Relaxed surfaces of Zn2Mg3Pd3 (R3m)

Miller indices refer to the conventional cell with roughly a = 8.9 Å, c = 5.4 Å. A slab's termination, or an adsorbate's site, needn't be the most stable one. Unless it was free, the lattice is the bulk crystal's, which may come from another functional.

A (10-11) slab (9 Mg, 9 Pd and 6 Zn atoms), relaxed in r2SCAN with the first 8 atoms held:
24
Lattice="5.4211 0 0 -1.785 5.1189 0 0 0 25.7501" pbc="T T F"
Zn 1.858 2.615 11.62
Mg 3.506 4.936 11.768
Pd 2.578 0.038 11.908
Pd -0.813 2.447 11.908
Zn 0.986 1.389 13.719
Pd 2.578 3.629 14.007
Mg 3.687 1.148 14.13
Mg -0.13 3.859 14.13
Mg 1.679 2.363 7.066
Zn 0.005 0.007 7.407
Pd 4.394 2.542 7.553
Pd 0.953 4.985 7.553
Zn 2.622 3.692 9.274
Pd 0.904 1.272 9.583
Mg 3.605 1.201 9.679
Mg -0.053 3.799 9.679
Zn 0.005 0.007 15.965
Mg 1.674 2.357 16.235
Pd 4.366 2.577 16.396
Pd 0.995 4.971 16.396
Pd 0.67 0.944 18.243
Zn 2.838 3.996 18.201
Mg 3.348 1.297 18.682
Mg 0.122 3.589 18.682

A (10-11) slab (9 Mg, 9 Pd and 6 Zn atoms), relaxed in r2SCAN with the first 8 atoms held:
24
Lattice="5.4211 0 0 -1.785 5.1189 0 0 0 25.8882" pbc="T T F"
Zn 2.838 3.995 11.62
Pd 0.793 1.116 11.908
Mg 3.506 1.347 12.031
Mg 0.117 3.754 12.031
Zn 1.858 2.615 13.98
Mg 3.506 4.936 14.129
Pd 2.578 0.038 14.269
Pd -0.813 2.447 14.269
Zn 1.235 1.738 6.984
Mg 3.918 1.253 7.487
Mg -0.107 4.112 7.487
Pd 2.65 3.731 7.699
Zn 0.078 0.11 9.565
Mg 1.702 2.396 9.688
Pd 4.439 2.641 9.802
Pd 1.032 5.061 9.802
Zn 1.005 1.415 16.167
Mg 3.7 1.146 16.443
Pd 2.562 3.607 16.373
Mg -0.136 3.871 16.443
Pd 4.483 2.518 18.516
Pd 0.901 5.063 18.516
Zn 3.616 5.091 18.494
Mg 1.755 2.471 18.804

A (10-10) slab (12 Mg, 12 Pd and 8 Zn atoms), relaxed in r2SCAN with the first 12 atoms held:
32
Lattice="5.487 0 0 0 8.8391 0 0 0 24.5266" pbc="T T F"
Mg 0.076 2.341 10.912
Pd 2.829 2.34 10.912
Mg 0.076 6.498 10.912
Pd 2.829 6.499 10.912
Zn 0.538 0 12.263
Zn 3.442 0 12.263
Pd 1 4.42 12.413
Mg 3.734 4.42 12.415
Mg 1.905 2.079 13.463
Pd 4.658 2.08 13.464
Mg 1.905 6.76 13.463
Pd 4.658 6.759 13.464
Mg 0.025 4.42 7.097
Zn 0.368 0 7.565
Pd 2.753 4.42 7.598
Mg 3.688 1.974 8.167
Mg 3.688 6.865 8.167
Pd 0.959 2.271 8.44
Pd 0.959 6.568 8.44
Zn 4.26 4.42 9.62
Mg 1.923 0 9.81
Pd 4.628 0 9.871
Zn 1.623 4.42 9.857
Pd 2.866 0 14.839
Zn 5.27 4.42 14.828
Mg 0.012 0 14.948
Zn 2.338 4.42 15.089
Pd 1.036 2.289 15.899
Pd 1.036 6.55 15.899
Mg 3.776 2.257 16.12
Mg 3.776 6.582 16.12
Zn 1.654 0 17.004

A (11-23) slab (21 Mg, 21 Pd and 14 Zn atoms), relaxed in r2SCAN with the first 20 atoms held:
56
Lattice="5.4211 0 0 -1.785 13.5079 0 0 0 25.7825" pbc="T T F"
Zn 1.858 3.883 11.166
Pd 0.793 10.46 11.394
Mg 3.506 10.718 11.435
Pd 4.608 3.819 11.494
Zn -0.799 8.25 11.862
Mg -0.13 1.291 12.23
Pd 2.578 1.545 12.289
Mg 1.902 8.159 12.33
Zn 1.858 12.559 12.856
Pd 2.578 5.628 13.084
Mg -0.13 5.886 13.125
Pd -0.813 12.495 13.184
Zn 0.986 3.418 13.552
Mg -0.13 9.967 13.92
Mg 3.687 3.327 14.02
Pd 2.578 10.222 13.979
Zn 3.643 7.727 14.546
Pd 4.363 0.796 14.774
Mg 1.655 1.054 14.815
Pd 0.972 7.663 14.874
Mg 1.819 2.16 7.108
Zn 3.497 4.563 7.318
Pd 4.524 2.241 7.438
Mg 4.175 9.156 7.356
Zn -1.614 13.404 7.882
Mg 1.811 6.938 7.976
Pd 4.523 6.714 8.2
Pd 1.039 13.469 8.24
Mg 1.759 10.921 8.649
Mg 0.297 4.305 8.869
Pd -0.924 11.175 8.96
Zn 0.228 8.705 9.573
Pd 0.792 1.825 9.74
Mg 3.466 2.146 9.758
Pd 2.903 8.691 9.761
Zn 2.781 13.06 10.179
Mg 3.482 6.036 10.484
Pd 0.808 6.332 10.579
Mg 0.095 13.002 10.666
Zn 1.067 12.148 15.393
Mg 1.677 5.156 15.512
Mg 3.726 11.98 15.587
Pd 4.377 5.397 15.721
Zn -0.075 2.852 16.338
Pd -1.096 9.395 16.438
Pd 2.711 2.846 16.477
Mg 1.646 9.652 16.569
Zn 2.765 7.162 17.025
Pd 0.886 0.453 17.253
Mg 3.6 0.57 17.536
Mg 0.026 7.229 17.516
Zn -0.057 11.552 17.797
Pd 2.672 11.658 17.841
Pd 0.94 4.794 17.906
Mg 3.665 4.607 18.244
Zn 1.338 2.471 18.628
